Relaxed structures: Fm-3m KBr(100) on Pa-3 MgSe2(100)

2 cells of KBr(100) on 1 of MgSe2(100), with [010] along [010]; the film is strained by −1.6% and −1.6% in the plane and +0.5% along its normal. The learned potential PET-MAD placed the film on the substrate, for up to three pairs of terminations. DFT then relaxed up to 6 Å on each side of the interface, with the rest of the substrate held and the rest of the film rigid, and the same atoms of each slab alone.

The interface (12 Br, 12 K, 12 Mg and 24 Se atoms), relaxed in r2SCAN+rVV10:
60
Lattice="6.4411 0 0 0 6.4411 0 0 0 50.4" pbc="T T F"
Se 5.731 0.814 6.725
Se 3.928 4.031 6.721
Mg 3.337 0.027 7.651
Mg 6.322 3.251 7.652
Se 2.534 2.607 8.042
Se 0.686 5.831 8.045
Se 5.732 2.509 10.076
Se 3.929 5.727 10.077
Mg 3.185 3.2 10.668
Mg 0.034 6.424 10.671
Se 2.534 0.686 11.396
Se 0.686 3.907 11.396
Se 5.755 0.686 13.244
Se 3.907 3.907 13.244
Mg 3.22 0 13.93
Mg 0 3.22 13.93
Se 2.534 2.534 14.617
Se 0.686 5.755 14.617
Se 5.755 2.534 16.465
Se 3.907 5.755 16.465
Mg 0 0 17.151
Mg 3.22 3.22 17.151
Se 2.534 0.686 17.837
Se 0.686 3.907 17.837
Se 5.751 0.699 19.672
Se 3.903 3.92 19.671
Mg 6.416 3.222 20.394
Mg 3.237 6.439 20.395
Se 2.527 2.54 21.03
Se 0.682 5.764 21.039
Se 5.734 2.599 22.993
Se 3.919 5.82 22.997
Mg 0.066 0.06 23.527
Mg 3.14 3.279 23.505
Se 2.511 0.811 24.272
Se 0.702 4.025 24.273
Br 6.355 0.407 27.063
Br 3.222 3.627 27.128
K 6.404 3.607 27.342
K 3.172 0.385 27.354
K 6.383 0.413 30.482
K 3.181 3.635 30.5
Br 3.162 0.415 30.558
Br 6.402 3.635 30.552
K 3.167 0.421 33.804
Br 6.388 0.421 33.804
Br 3.167 3.642 33.804
K 6.388 3.642 33.804
Br 3.167 0.421 37.093
K 6.388 0.421 37.093
K 3.167 3.642 37.093
Br 6.388 3.642 37.093
K 3.177 0.425 40.381
Br 6.396 0.426 40.37
Br 3.175 3.646 40.37
K 6.397 3.646 40.381
K 6.391 0.423 43.641
K 3.171 3.643 43.641
Br 3.171 0.424 43.669
Br 6.391 3.645 43.669

The strained slab of Fm-3m KBr(100) alone (12 Br and 12 K atoms), relaxed in r2SCAN+rVV10:
24
Lattice="6.4411 0 0 0 6.4411 0 0 0 30.24" pbc="T T F"
K 3.165 0.452 6.927
Br 6.384 0.463 6.904
Br 3.17 3.676 6.898
K 6.391 3.682 6.933
Br 3.169 0.426 10.201
K 6.391 0.43 10.19
K 3.172 3.649 10.186
Br 6.39 3.647 10.202
K 3.163 0.428 13.477
Br 6.384 0.428 13.477
Br 3.163 3.648 13.477
K 6.384 3.648 13.477
Br 3.163 0.428 16.765
K 6.384 0.428 16.765
K 3.163 3.648 16.765
Br 6.384 3.648 16.765
Br 6.392 0.432 20.043
Br 3.171 3.653 20.043
K 3.172 0.432 20.053
K 6.393 3.653 20.053
Br 3.167 0.431 23.342
K 6.387 0.429 23.314
K 3.166 3.65 23.314
Br 6.387 3.652 23.342
